Relaxed surfaces of CoPd2Pt2 (R-3m)

Miller indices refer to the conventional cell with roughly a = 2.7 Å, c = 33.3 Å. A slab's termination, or an adsorbate's site, needn't be the most stable one. Unless it was free, the lattice is the bulk crystal's, which may come from another functional.

A (0001) slab (1 Co, 2 Pd and 2 Pt atoms, net moment 3.4 μB), relaxed in r2SCAN with the first atom held:
5
Lattice="2.7296 0 0 -1.3648 2.3639 0 0 0 23.0998" pbc="T T F"
Pt 0 1.576 11.3
Pt 0 0 7.14
Co 1.365 0.788 9.214
Pd 0 0 13.659
Pd 1.365 0.788 15.96

A (01-15) slab (5 Co, 10 Pd and 10 Pt atoms, net moment 18.1 μB), relaxed in r2SCAN:
25
Lattice="2.7296 0 0 1.3648 11.8546 0 0 0 23.3019" pbc="T T F"
Pd 2.729 3.132 7.13
Pd 1.371 5.648 7.127
Pt 1.366 0.657 7.219
Pt 2.747 8.11 7.227
Co 1.39 10.287 7.353
Pd 1.362 2.373 9.413
Pd 2.734 4.798 9.368
Co 2.728 9.5 9.416
Pt 1.361 11.736 9.445
Pt 1.375 7.279 9.462
Pd 1.37 3.999 11.626
Pt 2.725 10.932 11.634
Pd 2.724 1.571 11.676
Pt 2.734 6.493 11.668
Co 1.365 8.712 11.651
Pt 1.355 10.145 13.84
Pd 1.36 0.772 13.934
Pd 2.732 3.197 13.889
Pt 1.369 5.689 13.857
Co 2.731 7.924 13.886
Co 1.34 7.138 15.949
Pt 2.729 4.913 16.083
Pt 2.713 9.314 16.075
Pd 1.365 2.438 16.172
Pd 1.358 11.776 16.175
